Relaxed point defects in Si3O6S (P1)

Each is one defect in a periodic cell, named by the atoms that it adds and removes. Nearby atoms may have rearranged, and its site needn't be the most stable one. Unless it was free, the lattice is the bulk crystal's, which may come from another functional.

One interstitial O atom (O49S8Si24, charge -2), loosely relaxed in r2SCAN:
81
Lattice="1.4432 2.2659 9.5941 11.9702 0.0438 0.0897 -5.6059 10.7501 -0.1094" pbc="T T T"
O 4.103 7.067 0.015
O 8.067 2.681 0.084
Si 3.697 3.226 0.101
O 4.695 4.5 0.116
S 6.475 9.573 0.134
Si 5.291 5.991 0.173
O 2.073 8.622 0.626
O -0.076 4.654 0.818
S 1.279 0.262 0.862
O 8.142 0.361 1.372
Si -1.967 7.878 1.365
Si 7.841 1.945 1.497
O 3.778 2.48 1.528
O 6.092 6.264 1.531
O 8.469 7.431 1.615
Si 2.179 9.649 1.863
O 6.332 2.187 1.985
O -0.979 6.793 2.025
S 0.217 1.563 2.078
O -1.78 9.282 2.14
Si -0.285 5.344 2.28
Si 7.418 6.482 2.405
O 8.873 2.561 2.578
O 0.758 9.733 2.611
Si 4.873 2.261 2.704
O 8.118 5.05 2.654
O 3.301 9.163 2.908
O 1.091 5.488 3.047
O -1.337 4.402 3.076
Si -0.736 9.976 3.157
Si 9.11 3.973 3.327
O 4.575 0.803 3.361
O 3.56 5.623 3.666
S 5.803 11.469 3.689
O 4.846 3.399 3.79
O 7.01 7.154 3.803
Si 2.009 5.799 4.414
Si 3.299 8.587 4.437
O -0.896 9.301 4.601
O 2.193 7.467 4.653
O 4.806 8.174 4.835
O 8.765 3.813 4.883
Si 4.205 4.533 4.852
Si 5.959 7.063 5.047
S 7.276 10.914 5.087
O 5.449 5.582 5.333
O 2.607 4.568 5.409
O 2.875 9.838 5.39
S 2.118 1.642 5.516
O 0.566 5.879 5.475
O 8.934 1.532 6.197
O 4.561 3.478 6.234
Si -1.231 9.082 6.154
Si 8.601 3.104 6.315
O 6.806 7.544 6.346
O 9.213 8.611 6.366
Si 2.932 10.82 6.645
O -0.247 8.019 6.835
O 7.119 3.283 6.856
Si 0.394 6.521 6.909
O -1.051 10.482 6.939
S 1.198 2.914 6.966
Si 8.158 7.702 7.179
O 9.646 3.775 7.344
Si 5.597 3.335 7.405
O 1.514 10.855 7.422
O 8.804 6.254 7.496
O 4.065 10.357 7.703
O 1.75 6.692 7.795
O -0.624 5.651 7.854
Si 0.014 11.111 7.977
Si 9.841 5.177 8.116
O -0.245 12.688 8.128
S 6.585 12.604 8.297
O 5.595 4.506 8.523
O 7.804 8.446 8.568
Si 2.438 7.011 9.207
O 3.051 8.506 9.222
Si 4.051 9.759 9.203
O 3.626 5.957 9.443
O -0.168 10.366 9.403

One interstitial O atom (O49S8Si24, charge -4), relaxed in r2SCAN:
81
Lattice="1.4432 2.2659 9.5941 11.9702 0.0438 0.0897 -5.6059 10.7501 -0.1094" pbc="T T T"
O 3.81 6.845 0.042
Si 3.902 3.533 0.124
O 8.021 2.748 0.183
Si 5.411 6.391 0.259
S 1.677 0.774 0.517
O 1.967 8.761 0.533
S 6.005 8.542 0.794
O 0.004 4.604 0.904
Si -1.898 7.831 1.375
O 8.137 0.442 1.463
Si 7.903 2.03 1.614
O 8.684 7.143 1.552
O 3.953 3.029 1.678
O 6.094 5.852 1.662
Si 2.13 9.708 1.822
S 0.523 1.724 1.853
O -0.752 6.878 2.037
O 6.419 2.268 2.189
O -1.801 9.23 2.184
Si -0.262 5.365 2.303
O 6.582 8.169 2.335
Si 7.339 6.64 2.441
O 8.984 2.627 2.64
O 0.719 9.8 2.619
O 8.129 5.085 2.676
Si 4.924 2.381 2.773
O 3.223 9.087 2.828
O 1.135 5.52 3.105
Si -0.799 10.049 3.131
O 4.494 0.88 3.219
O -1.31 4.533 3.185
S 6.009 11.267 3.18
Si 9.111 4.082 3.364
O 4.955 3.309 4.096
O 7.285 6.826 4.114
Si 3.399 8.604 4.35
Si 1.768 5.861 4.54
S 7.448 10.599 4.528
O 2.409 7.339 4.568
O -0.897 9.481 4.644
O 4.892 8.16 4.706
O 2.886 4.758 4.829
O 8.784 3.859 4.933
Si 6.055 7.088 5.084
Si 4.392 4.343 5.194
O 5.281 5.672 5.289
O 2.892 9.812 5.299
S 1.829 1.519 5.513
O 0.606 5.845 5.657
O 8.782 1.557 6.2
Si -1.317 9.125 6.159
Si 8.512 3.142 6.33
O 9.185 8.526 6.295
S 12.31 2.584 6.543
O 6.684 7.558 6.488
O 4.405 3.647 6.649
Si 2.868 10.803 6.571
O 6.968 3.346 6.757
O -0.262 8.045 6.766
Si 0.316 6.565 7.071
O -1.172 10.459 7.065
Si 8.085 7.777 7.25
O 1.392 10.773 7.233
O 9.428 3.835 7.451
O 8.716 6.32 7.588
O 3.936 10.277 7.64
Si 5.627 3.381 7.671
O -0.746 5.701 7.904
O 1.696 6.699 7.892
Si -0.002 11.07 8
Si 9.71 5.222 8.209
O -0.142 12.661 8.212
S 6.252 12.616 8.253
O 7.866 8.687 8.526
O 5.775 4.539 8.763
Si 3.917 9.802 9.186
Si 2.466 7.101 9.262
O 2.73 8.689 9.259
O 3.825 6.271 9.368
O -0.016 10.349 9.429
O 6.363 6.979 9.461

One interstitial O atom (O49S8Si24, charge -3, atomic moments summing to 0.6 μB), loosely relaxed in r2SCAN:
81
Lattice="1.4432 2.2659 9.5941 11.9702 0.0438 0.0897 -5.6059 10.7501 -0.1094" pbc="T T T"
O 3.806 6.756 0.018
S 1.071 0.811 0.067
O 8.097 2.753 0.219
Si 3.87 3.506 0.159
Si 5.403 6.313 0.302
O 2.019 8.684 0.692
S 5.89 8.495 0.824
O 0.008 4.661 0.891
Si -1.901 7.84 1.398
O 8.146 0.439 1.473
S 0.039 1.679 1.52
Si 7.885 2.029 1.636
O 8.647 7.217 1.569
O 3.853 2.936 1.693
O 6.095 5.852 1.724
Si 2.162 9.72 1.912
O 6.36 2.244 2.101
O -0.791 6.874 2.094
O -1.777 9.262 2.169
Si -0.268 5.365 2.319
O 6.525 8.202 2.344
Si 7.335 6.679 2.471
O 8.887 2.634 2.738
O 8.16 5.148 2.727
O 0.746 9.819 2.695
Si 4.901 2.358 2.766
O 3.267 9.2 2.957
S 5.833 11.207 3.013
O 1.14 5.51 3.107
O -1.295 4.474 3.17
Si -0.786 10.041 3.165
O 4.485 0.869 3.256
Si 9.102 4.106 3.412
O 4.975 3.32 4.059
O 7.309 6.917 4.136
S 7.465 10.701 4.164
Si 3.423 8.613 4.442
Si 1.786 5.866 4.534
O 2.423 7.346 4.559
O -0.933 9.453 4.661
O 2.919 4.775 4.83
O 4.916 8.158 4.779
S 1.783 1.692 4.948
O 8.819 3.929 5.001
Si 6.083 7.087 5.13
Si 4.426 4.343 5.175
O 5.343 5.65 5.287
O 2.944 9.757 5.476
O 0.622 5.841 5.65
O 8.795 1.573 6.174
S 0.401 2.523 6.239
Si -1.314 9.109 6.188
O 9.178 8.53 6.345
Si 8.54 3.157 6.37
O 6.703 7.528 6.548
O 4.433 3.611 6.615
Si 2.904 10.849 6.655
O 7.008 3.362 6.839
O -0.26 8.028 6.789
Si 0.335 6.551 7.069
O -1.148 10.455 7.073
Si 8.112 7.737 7.3
O 1.428 10.822 7.305
O 9.497 3.766 7.52
O 8.748 6.271 7.601
Si 5.623 3.362 7.68
O 4.01 10.499 7.77
O -0.705 5.659 7.902
O 1.717 6.678 7.883
Si 0.005 11.067 8.03
S 6.931 12.542 8.045
Si 9.755 5.192 8.236
O -0.182 12.656 8.24
O 7.891 8.617 8.6
O 5.674 4.501 8.797
Si 2.466 7.129 9.244
O 2.739 8.716 9.153
Si 3.941 9.809 9.237
O 3.812 6.286 9.408
O 6.392 6.903 9.545
O -0.015 10.333 9.451

One interstitial S atom (O48S9Si24, charge +2), loosely relaxed in r2SCAN:
81
Lattice="1.4432 2.2659 9.5941 11.9702 0.0438 0.0897 -5.6059 10.7501 -0.1094" pbc="T T T"
O 4.591 4.56 0.124
Si 5.32 5.993 0.122
Si 3.706 3.223 0.208
O 2.112 8.569 0.564
S 6.387 9.779 0.59
O -0.02 4.732 0.822
O 8.137 0.329 1.327
Si -2.011 7.877 1.332
Si 7.846 1.914 1.438
O 6.064 6.246 1.529
O 8.401 7.495 1.541
O 3.8 2.593 1.701
Si 2.172 9.606 1.786
S -4.185 11.147 1.801
O 6.385 2.185 2.041
O -1.078 6.804 2.082
O -1.849 9.3 2.129
Si -0.334 5.389 2.258
Si 7.439 6.451 2.332
O 8.971 2.543 2.445
S 0.348 2.023 2.496
O 8.196 5.04 2.506
O 0.738 9.629 2.52
Si 4.955 2.212 2.774
O 3.308 9.174 2.853
O -1.29 4.353 3.073
O 1.046 5.58 3.057
Si -0.708 9.917 3.138
Si 9.117 3.956 3.247
O -0.992 11.499 3.272
S -4.005 10.043 3.579
S 10.949 1.196 3.819
O 7.112 7.074 3.78
O 4.994 3.285 3.964
Si 3.388 8.59 4.36
Si 1.78 5.827 4.471
O 2.49 7.267 4.489
O -0.855 9.21 4.572
O 2.864 4.651 4.693
O 4.937 8.256 4.681
O 8.7 3.756 4.782
Si 4.401 4.315 5.049
Si 6.013 7.081 4.965
S 6.615 10.946 4.985
O 5.284 5.659 5.059
O 2.862 9.718 5.382
O 0.672 5.759 5.644
S -3.762 12.15 6.023
O 8.83 1.477 6.088
Si -1.263 9.017 6.12
Si 8.542 3.064 6.231
O 6.786 7.44 6.331
O 9.141 8.627 6.263
O 4.457 3.636 6.518
Si 2.905 10.764 6.603
O 7.054 3.309 6.785
O -0.348 7.896 6.822
O -1.065 10.412 6.917
S 1.07 2.858 7.128
Si 0.369 6.473 7.06
Si 8.178 7.634 7.121
O 9.631 3.694 7.252
O 8.895 6.208 7.342
O 1.506 10.762 7.395
Si 5.646 3.309 7.571
O 4.103 10.378 7.625
O 1.761 6.681 7.845
O -0.601 5.492 7.91
Si 0.018 11.028 7.953
Si 9.813 5.092 8.054
O -0.249 12.611 8.121
O 7.869 8.327 8.542
O 5.69 4.412 8.738
Si 4.15 9.755 9.121
S 12.247 2.345 9.191
Si 2.523 6.991 9.229
O 3.272 8.409 9.164
O -0.148 10.318 9.393
O 3.587 5.804 9.519
O 5.685 9.441 9.5
O 9.401 4.881 9.594

One interstitial S atom (O48S9Si24, charge -2), loosely relaxed in r2SCAN:
81
Lattice="1.4432 2.2659 9.5941 11.9702 0.0438 0.0897 -5.6059 10.7501 -0.1094" pbc="T T T"
O 7.933 2.607 0.045
O 2.209 3.605 0.043
Si 5.314 6.016 0.173
Si 3.756 3.218 0.327
O 4.643 4.565 0.355
S 6.337 0.204 0.523
O 2.184 8.463 0.705
S 1.278 0.304 0.805
O -0.011 4.73 0.9
Si -1.986 8.038 1.404
Si 7.766 1.769 1.477
O 6.062 6.444 1.531
O 8.424 7.642 1.565
O 3.901 2.481 1.749
S 0.03 1.536 1.781
Si 2.099 9.731 1.786
O 2.979 11.157 1.87
O -1.077 6.852 1.999
O 8.966 2.757 2.265
Si -0.374 5.443 2.302
O -1.743 9.347 2.296
O 6.543 2.46 2.388
Si 7.427 6.651 2.368
O 8.15 5.249 2.626
O 3.296 8.974 2.816
Si 5.046 2.198 2.878
O 0.897 9.45 2.928
O 0.994 5.708 3.114
Si 9.056 4.022 3.197
O -1.364 4.509 3.152
Si -0.587 9.911 3.289
S 5.678 11.422 3.496
O -0.801 11.504 3.456
O 7.04 7.35 3.773
O 4.81 3.277 4.056
Si 3.311 8.656 4.361
Si 1.701 5.938 4.542
S 7.202 10.735 4.625
O 8.634 3.785 4.744
O 2.809 4.787 4.727
O 2.398 7.359 4.706
O -0.871 9.234 4.739
O 5.295 5.726 4.867
O 4.824 8.31 4.873
Si 4.345 4.429 5.045
Si 5.961 7.19 4.966
O 2.783 9.822 5.351
S 1.959 1.455 5.542
O 0.573 5.818 5.693
O 8.728 1.538 6.104
Si 8.496 3.124 6.2
O 9.145 8.535 6.35
Si -1.293 9.015 6.256
O 6.755 7.37 6.365
S 0.785 2.704 6.593
O 4.437 3.923 6.571
Si 2.811 10.829 6.595
O 7.003 3.438 6.731
O -0.335 7.927 6.989
O -1.189 10.389 7.092
O 9.611 3.715 7.21
Si 0.333 6.463 7.153
Si 8.143 7.568 7.161
O 1.369 10.814 7.321
O 8.836 6.141 7.381
Si 5.628 3.444 7.564
O 3.946 10.406 7.661
O 1.742 6.575 7.94
O -0.656 5.492 7.961
Si -0.06 11.145 7.977
O 5.216 1.969 8.067
Si 9.769 5.041 8.123
S 6.462 12.625 8.345
O 7.863 8.244 8.594
O 5.707 4.537 8.733
O 3.191 8.412 9.137
Si 4.088 9.764 9.143
Si 2.518 6.97 9.304
O 5.637 9.348 9.353
S 7.979 11.869 9.415
O -0.152 10.552 9.464

One interstitial S atom (O48S9Si24, charge -4), loosely relaxed in r2SCAN:
81
Lattice="1.4432 2.2659 9.5941 11.9702 0.0438 0.0897 -5.6059 10.7501 -0.1094" pbc="T T T"
Si 5.291 6.058 0.124
O 4.696 4.562 0.238
Si 3.686 3.297 0.271
O 2.154 8.76 0.468
S 1.196 0.4 0.601
O -0.06 4.762 1.018
O 8.377 7.513 1.387
Si -2.006 7.856 1.364
O 5.97 6.465 1.519
Si 7.886 1.872 1.569
O 2.622 11.062 1.605
O 3.795 2.58 1.703
S 11.713 1.319 1.753
Si 2.142 9.547 1.88
O 6.353 2.154 2.015
O -1.227 6.669 2.007
O -1.896 9.237 2.218
Si 7.367 6.663 2.304
O 0.641 9.649 2.43
O 8.848 2.771 2.482
O 7.913 5.178 2.624
Si -0.236 5.361 2.571
Si 4.924 2.198 2.783
O 3.105 8.772 2.901
Si -0.775 9.884 3.175
Si 8.941 4.141 3.336
O 0.797 6.488 3.261
S 5.66 11.069 3.297
O -0.97 11.495 3.3
O 10.398 4.725 3.427
S 1.154 3.888 3.5
O 7.076 7.438 3.69
O 4.96 3.329 3.919
Si 1.633 5.764 4.55
Si 3.228 8.488 4.497
O -0.705 9.213 4.624
O 8.397 3.816 4.836
O 4.781 8.137 4.839
O 5.692 5.61 4.888
Si 6.062 7.182 4.925
Si 4.567 4.444 5.033
O 3.15 5.106 4.981
O 2.285 7.327 4.974
O 2.821 9.868 5.257
S -3.404 10.258 5.314
O 0.59 5.731 5.855
S 2.447 1.484 5.994
O 8.894 1.555 6.122
Si -1.4 9.121 6.111
S 0.713 2.343 6.202
Si 8.606 3.129 6.273
O 6.816 7.457 6.322
O 9.463 7.929 6.416
O 4.753 3.718 6.465
Si 2.885 10.83 6.53
O -0.154 8.188 6.828
O -1.096 10.446 7.048
O 7.257 3.301 7.132
O 9.808 3.831 7.1
Si 0.306 6.677 7.115
Si 8.157 7.478 7.213
O 1.482 10.91 7.319
O 3.989 10.283 7.568
Si 5.739 3.357 7.664
O 8.459 5.964 7.716
O -0.861 5.91 7.995
O 1.64 6.718 8.039
Si 0.02 11.076 7.997
Si 9.766 5.09 8.131
O -0.234 12.67 8.178
S 6.425 12.487 8.272
O 7.839 8.357 8.54
O 5.652 4.501 8.778
Si 4.036 9.807 9.108
S 8.026 11.746 9.121
O 3.036 8.571 9.295
Si 2.399 7.079 9.4
O 5.537 9.344 9.433
O 3.65 6.051 9.526
O -0.027 10.416 9.455
O 9.494 4.553 9.62

One interstitial S atom (O48S9Si24, charge +1, atomic moments summing to 0.7 μB), loosely relaxed in r2SCAN:
81
Lattice="1.4432 2.2659 9.5941 11.9702 0.0438 0.0897 -5.6059 10.7501 -0.1094" pbc="T T T"
Si 3.708 3.216 0.241
O 4.609 4.548 0.208
Si 5.317 5.99 0.161
S 6.368 9.854 0.43
O 2.114 8.555 0.609
O -0.045 4.719 0.818
O 8.099 0.329 1.318
S 1.3 0.441 1.279
Si 7.828 1.915 1.432
Si -1.983 7.895 1.363
O 6.062 6.301 1.554
O 8.432 7.499 1.577
O 3.783 2.547 1.714
Si 2.184 9.614 1.816
O 6.362 2.201 2.023
O -1.044 6.805 2.083
O -1.776 9.3 2.143
S 0.32 1.931 2.321
Si -0.341 5.37 2.264
Si 7.451 6.464 2.347
O 8.937 2.554 2.43
O 8.173 5.031 2.484
O 0.782 9.631 2.601
Si 4.947 2.205 2.789
O 3.349 9.213 2.861
O -1.327 4.387 3.091
O 1.053 5.538 3.051
Si 9.098 3.952 3.238
Si -0.688 9.915 3.181
O -0.943 11.502 3.326
S 11.056 1.194 3.759
O 7.133 7.026 3.819
S -3.999 9.887 3.833
O 4.979 3.311 3.954
O 2.499 7.274 4.423
Si 3.406 8.599 4.356
Si 1.78 5.839 4.458
O -0.828 9.205 4.618
O 2.864 4.676 4.729
O 4.942 8.247 4.698
O 8.659 3.751 4.77
Si 6.026 7.085 4.988
Si 4.4 4.323 5.065
O 5.29 5.663 5.101
S 6.782 10.961 5.057
O 2.855 9.688 5.41
O 0.66 5.824 5.62
S 1.878 1.464 6.069
O 8.815 1.467 6.081
Si 8.538 3.055 6.218
Si -1.238 9.029 6.163
O 9.2 8.568 6.348
O 6.785 7.465 6.358
O 4.47 3.626 6.524
Si 2.898 10.761 6.608
O 7.061 3.306 6.804
O -0.275 7.951 6.877
O -1.074 10.434 6.947
S 0.982 2.91 7.084
Si 0.379 6.492 7.062
O 9.639 3.684 7.227
Si 8.177 7.615 7.156
O 8.834 6.158 7.348
O 1.496 10.777 7.396
Si 5.652 3.317 7.586
O 4.077 10.387 7.651
O -0.63 5.529 7.882
O 1.776 6.637 7.852
Si 9.803 5.075 8.041
Si 0.016 11.04 7.978
O -0.236 12.626 8.154
O 7.87 8.294 8.585
O 5.695 4.439 8.736
S 12.064 2.273 8.942
Si 4.13 9.755 9.141
Si 2.511 6.986 9.242
O 3.227 8.422 9.172
O -0.14 10.325 9.411
O 3.605 5.835 9.536
O 5.66 9.408 9.504
O 9.394 4.861 9.578

One interstitial S atom (O48S9Si24, charge -1, atomic moments summing to 0.6 μB), loosely relaxed in r2SCAN:
81
Lattice="1.4432 2.2659 9.5941 11.9702 0.0438 0.0897 -5.6059 10.7501 -0.1094" pbc="T T T"
O 7.969 2.599 0.102
O 2.183 3.617 0.079
Si 5.318 5.986 0.166
S 0.573 10.583 0.165
Si 3.729 3.205 0.301
O 4.659 4.524 0.322
S 1.309 0.306 0.76
O 2.254 8.352 0.838
O -0.052 4.744 0.902
Si -2.014 8.056 1.39
O 6.057 6.393 1.542
Si 7.95 1.974 1.593
O 8.413 7.614 1.56
O 8.38 0.431 1.662
O 3.907 2.447 1.712
Si 2.067 9.68 1.787
S 0.18 1.562 1.867
O -1.066 6.906 1.989
O 6.529 2.315 2.276
Si -0.352 5.505 2.292
O -1.776 9.377 2.275
Si 7.42 6.636 2.373
O 9.055 2.78 2.465
O 8.147 5.223 2.647
Si 5.033 2.189 2.848
O 3.3 9.206 2.875
O 0.854 9.515 2.901
O 1.03 5.768 3.063
O -1.322 4.611 3.218
Si 9.121 4.127 3.332
Si -0.641 9.92 3.3
S 5.805 11.432 3.543
O -0.83 11.518 3.454
O 7.066 7.336 3.782
O 4.902 3.334 3.967
Si 3.346 8.71 4.378
Si 1.742 5.963 4.492
O 2.834 4.791 4.624
O 2.45 7.383 4.617
O -0.894 9.219 4.731
S 7.33 10.745 4.677
O 4.868 8.343 4.827
O 8.687 3.869 4.856
O 5.297 5.745 4.865
Si 4.36 4.441 4.982
Si 5.976 7.199 4.967
O 2.815 9.797 5.438
S 2.022 1.49 5.601
O 0.634 5.834 5.664
O 8.686 1.538 6.108
Si -1.319 8.975 6.248
Si 8.468 3.119 6.267
O 9.133 8.463 6.321
O 6.74 7.348 6.384
O 4.401 3.888 6.492
S 0.82 2.725 6.636
Si 2.778 10.841 6.644
O 6.96 3.436 6.729
O -0.348 7.897 6.971
Si 0.345 6.447 7.13
O -1.256 10.346 7.089
Si 8.132 7.538 7.174
O 9.559 3.657 7.333
O 1.297 10.789 7.277
O 8.809 6.106 7.438
Si 5.56 3.426 7.52
O 3.894 10.484 7.755
O -0.651 5.462 7.931
O 1.733 6.563 7.945
Si -0.125 11.127 7.943
O 5.144 1.951 8.019
Si 9.779 5.029 8.148
S 6.461 12.648 8.368
O 7.882 8.237 8.601
O 5.628 4.508 8.701
O 3.168 8.408 9.134
Si 4.088 9.738 9.175
Si 2.491 6.969 9.312
O 5.638 9.308 9.332
O -0.194 10.573 9.449
S 7.988 11.879 9.434

One interstitial S atom (O48S9Si24, charge -3, atomic moments summing to 0.6 μB), loosely relaxed in r2SCAN:
81
Lattice="1.4432 2.2659 9.5941 11.9702 0.0438 0.0897 -5.6059 10.7501 -0.1094" pbc="T T T"
O 2.258 3.779 0.089
S 1.228 0.276 0.246
Si 5.259 6.079 0.2
Si 3.748 3.279 0.342
O 4.759 4.545 0.288
O 2.081 8.726 0.559
O -0.098 4.695 1.041
Si -2.002 7.883 1.332
O 8.376 7.551 1.422
S 0.042 1.267 1.59
Si 7.947 1.851 1.574
O 5.945 6.527 1.581
O 2.708 11.044 1.637
O 3.892 2.548 1.764
O -1.185 6.692 1.92
Si 2.189 9.542 1.951
O 6.439 2.095 2.109
O -1.809 9.263 2.179
Si 7.372 6.681 2.329
O 8.953 2.798 2.397
O 7.898 5.172 2.579
Si -0.259 5.375 2.567
O 0.735 9.664 2.615
Si 5.004 2.164 2.86
O 3.205 8.784 2.937
S 5.927 10.894 3.092
O 0.817 6.486 3.224
Si -0.744 9.874 3.218
Si 8.942 4.151 3.295
O -0.942 11.475 3.394
S 1.085 3.854 3.541
O 10.36 4.821 3.46
O 7.131 7.433 3.741
O 5.064 3.29 4
Si 1.673 5.773 4.491
Si 3.271 8.475 4.536
O 3.254 5.195 4.664
O -0.84 9.152 4.65
O 8.363 3.749 4.758
O 4.812 8.092 4.885
Si 4.608 4.481 5.001
O 5.788 5.596 4.96
Si 6.121 7.175 4.978
O 2.265 7.35 4.984
S 7.906 10.451 5.009
O 2.884 9.866 5.29
S 2.109 1.434 5.77
O 0.705 5.651 5.85
O 8.851 1.567 6.17
S 0.535 2.572 6.17
Si 8.524 3.142 6.232
Si -1.145 8.945 6.21
O 6.876 7.493 6.364
O 4.588 3.851 6.496
O 9.435 8.212 6.53
Si 2.868 10.832 6.564
O 0 8.03 6.885
O 7.137 3.357 7.021
O -1.119 10.374 6.971
O 9.698 3.89 7.054
Si 0.438 6.49 7.17
Si 8.176 7.595 7.296
O 1.418 10.889 7.276
Si 5.643 3.408 7.619
O 3.922 10.297 7.655
O 8.57 6.106 7.783
Si -0.042 11.097 7.934
O -0.783 5.785 8.001
O -0.332 12.681 8.041
Si 9.771 5.083 8.144
O 1.75 6.539 8.097
S 6.23 12.624 8.186
O 7.794 8.457 8.607
O 5.637 4.48 8.812
S 7.818 11.815 9.049
Si 3.965 9.784 9.182
O 2.97 8.537 9.329
O -0.116 10.458 9.395
Si 2.424 7.015 9.476
O 5.462 9.316 9.521
O 9.468 4.496 9.607

Si in place of one S atom (O48S7Si25, charge +2), loosely relaxed in r2SCAN:
80
Lattice="1.4432 2.2659 9.5941 11.9702 0.0438 0.0897 -5.6059 10.7501 -0.1094" pbc="T T T"
O 8.127 2.874 0.215
Si 3.778 3.239 0.218
O 4.715 4.542 0.18
Si 5.387 5.99 0.288
O 4.237 7.121 0.257
S 0.846 0.223 0.697
O 0.09 4.481 0.952
O 2.245 8.554 0.986
S 11.036 1.191 1.055
O 7.88 0.45 1.243
Si -1.885 7.782 1.45
Si 7.722 2.04 1.506
O 8.57 7.266 1.615
O 3.774 2.646 1.724
O 6.204 6.098 1.673
Si 2.107 9.804 1.928
O -0.942 6.646 2.106
O 6.361 2.402 2.226
Si -0.216 5.231 2.339
O -1.694 9.166 2.273
Si 7.594 6.296 2.45
O 8.988 2.216 2.736
O 8.265 4.802 2.669
Si 10.121 0.743 2.895
Si 4.846 2.295 2.868
O 0.831 9.772 2.852
O 3.48 9.96 3.026
O 1.148 5.521 3.141
O -1.181 4.191 3.163
Si -0.733 9.958 3.296
O -1.022 11.543 3.283
Si 9.261 3.837 3.467
O 7.323 6.983 3.883
O 4.763 3.342 4.073
O 2.502 7.613 4.078
Si 3.556 8.771 4.424
S 1.099 1.516 4.516
Si 1.85 6.133 4.451
O 5.032 8.181 4.507
S 5.675 11.242 4.489
O -0.843 9.339 4.761
O 2.986 5.109 4.929
O 8.903 3.637 4.989
Si 6.156 7.085 4.992
Si 4.421 4.44 5.201
O 5.502 5.633 5.158
O 0.741 6.272 5.606
O 3.111 9.699 5.635
S 0.839 2.758 6.104
Si -1.316 9.166 6.287
O 3.294 12.226 6.307
O 6.777 7.563 6.396
O 9.122 8.718 6.38
Si 8.582 3.053 6.465
O 4.464 3.723 6.652
O 7.03 3.293 6.763
Si 2.966 10.754 6.871
Si 0.379 6.69 7.124
O -0.401 8.092 7.071
O -1.134 10.562 7.074
Si 8.147 7.761 7.23
O 1.475 10.693 7.448
O 8.844 6.325 7.526
Si 5.678 3.329 7.649
O 9.52 3.789 7.552
S 6.733 12.345 7.727
O -0.588 5.59 7.834
O 1.76 6.851 7.938
O 4.054 10.389 8.002
Si 0.027 11.058 8.08
Si 9.836 5.243 8.184
O -0.141 12.652 8.26
O 7.828 8.477 8.638
O 5.859 4.423 8.811
S 8.226 11.729 8.918
Si 2.564 6.974 9.325
O 3.721 5.86 9.357
O 3.206 8.446 9.514
Si 4.164 9.728 9.467
O -0.067 10.323 9.508

Si in place of one S atom (O48S7Si25, charge +4), loosely relaxed in r2SCAN:
80
Lattice="1.4432 2.2659 9.5941 11.9702 0.0438 0.0897 -5.6059 10.7501 -0.1094" pbc="T T T"
O 4.634 4.588 0.008
Si 3.88 3.192 0.171
O 1.605 5.973 0.241
Si 5.265 6.054 0.186
O 4.047 7.116 0.182
S 6.296 10.57 0.301
O 1.907 8.559 0.618
O 0.017 4.114 1.226
O 2.621 11.032 1.206
Si 7.836 1.819 1.352
Si -2 7.845 1.39
O 6.066 6.184 1.581
O 8.446 7.372 1.576
O 4.094 2.617 1.657
Si 2.126 9.592 1.827
Si 10.997 2.788 1.909
O -1.065 6.604 1.977
O 9.225 2.668 2.111
O -1.785 9.172 2.275
O 6.657 2.192 2.361
Si -0.303 5.332 2.45
Si 7.392 6.494 2.42
O 0.743 9.807 2.599
O 8.104 5.038 2.768
Si 5.088 2.243 2.862
O 3.259 9.109 2.852
O 10.622 4.181 3.143
Si -0.723 9.952 3.225
Si 8.96 3.875 3.349
O 0.969 5.478 3.342
O -1.032 11.555 3.318
S 11.604 1.287 3.404
S 1.643 1.189 3.47
O 7.081 7.21 3.812
O 5.015 3.353 4.008
Si 3.321 8.642 4.399
O 2.353 7.356 4.608
O 8.706 3.203 4.732
Si 1.796 5.871 4.706
O 4.842 8.264 4.708
O -0.807 9.321 4.692
O 2.935 4.749 4.835
Si 5.995 7.198 5.014
Si 4.489 4.387 5.128
O 5.392 5.706 5.149
S 2.346 1.643 5.421
O 2.823 9.836 5.355
O 0.725 5.737 5.918
Si -1.276 9.104 6.212
Si 8.617 2.876 6.35
O 9.156 8.665 6.33
O 6.712 7.644 6.373
O 3.497 12.114 6.48
S 0.996 2.476 6.596
O 4.527 3.636 6.562
O 7.101 3.119 6.785
Si 2.878 10.627 6.754
O -0.287 8.011 6.89
O 9.634 3.904 7.081
O -1.174 10.482 7.053
Si 0.299 6.571 7.239
Si 8.079 7.822 7.184
O 1.411 10.781 7.379
O 8.682 6.349 7.478
Si 5.714 3.259 7.6
O 3.804 9.812 7.807
Si 9.637 5.21 8.035
Si -0.022 11.054 8.039
S 7.531 11.868 8.146
O 11.169 5.76 8.174
O 1.613 6.684 8.191
O -0.27 12.636 8.244
O 7.745 8.606 8.568
O 5.885 4.423 8.691
Si 2.57 6.764 9.448
Si 3.937 9.572 9.393
O 9.174 4.789 9.535
O 3.703 5.655 9.543
O -0.117 10.312 9.468
S 12.47 3.87 9.554
